Relaxed point defects in MgMo2O7 (P21/c)

Each is one defect in a periodic cell, named by the atoms that it adds and removes. Nearby atoms may have rearranged, and its site needn't be the most stable one. Unless it was free, the lattice is the bulk crystal's, which may come from another functional.

One interstitial Mn atom (Mg8MnMo16O56, net moment 3.2 μB), relaxed in r2SCAN with the lattice free:
81
Lattice="8.1193 5.7163 0.0169 -8.1101 5.7026 0.0379 1.6768 -17.0604 13.4888" pbc="T T T"
O 0.58 2.068 0.842
O -2.128 5.12 1.112
O 6.163 5.084 1.07
O 0.816 7.747 1.086
Mg -0.782 3.578 1.224
O -2.265 2.15 1.288
O 0.801 4.884 1.312
O 3.408 0.867 1.392
Mg 7.561 3.547 1.444
O -2.1 7.913 1.413
O 0.875 -0.723 1.533
O 3.449 6.267 1.614
Mo 1.547 0.863 1.734
Mo -2.84 0.652 1.911
Mo 1.579 6.333 1.859
Mo -2.902 6.468 1.913
O -0.677 3.499 3.252
O 1.377 1.254 3.378
O -4.157 3.765 3.363
O -0.57 -2.24 3.493
O -6.822 0.738 3.515
O 3.711 3.715 3.468
O -2.481 0.556 3.598
O 5.421 0.617 3.58
Mo 3.472 -2.162 4.942
Mo -0.337 3.583 4.943
O 1.64 -1.949 4.992
Mo -4.765 -2.185 5.102
Mo -0.229 -2.097 5.19
O 1.486 3.604 5.333
O 4.004 -3.742 5.425
O 7.128 -0.638 5.511
Mg 5.506 0.631 5.576
Mg -2.525 0.694 5.613
O 3.921 1.971 5.6
O -1.491 -3.401 5.725
O -0.884 -0.579 5.651
O -1.177 2.277 5.762
O 4.266 -0.909 5.943
O -3.862 -0.9 5.978
O 0.389 -2.73 7.157
O -2.345 -5.008 7.629
O 5.501 -4.886 7.677
Mo -1.401 -3.318 7.73
O 2.728 -7.967 7.891
O 2.433 -5.031 7.902
Mg -3.917 -6.484 7.999
Mg 4.04 -6.38 8.016
O 2.881 -2.295 8.01
O -5.339 -5.073 8.133
O -2.203 -7.729 8.202
O 0.174 -9.452 8.307
O -2.419 -2.076 8.347
Mo 1.754 -3.558 8.529
Mo 6.441 -3.665 8.573
Mo 2.009 -9.347 8.692
O -0.219 -4.159 8.998
Mn -1.295 -5.935 9.167
O 4.076 -6.245 10.022
O -3.323 -6.107 10.021
O 0.367 -12.176 10.143
O -2.007 -9.649 10.194
O 2.049 -3.585 10.237
O 2.298 -9.215 10.385
O -0.208 -6.854 10.484
Mo 4.512 -12.148 11.72
Mo 4.45 -6.326 11.708
Mo 0.043 -12.03 11.806
O 3.582 -13.577 11.984
O -1.836 -11.962 12.026
Mg 2.115 -14.991 12.192
O 0.821 -10.58 12.339
O 3.9 -7.846 12.316
Mo -0.034 -6.5 12.263
O 0.565 -4.873 12.26
Mg 2.388 -9.248 12.434
O 6.151 -12.359 12.469
O -4.556 -10.778 12.517
O 3.73 -10.775 12.491
O 0.791 -13.434 12.612
O 1.078 -7.776 12.859
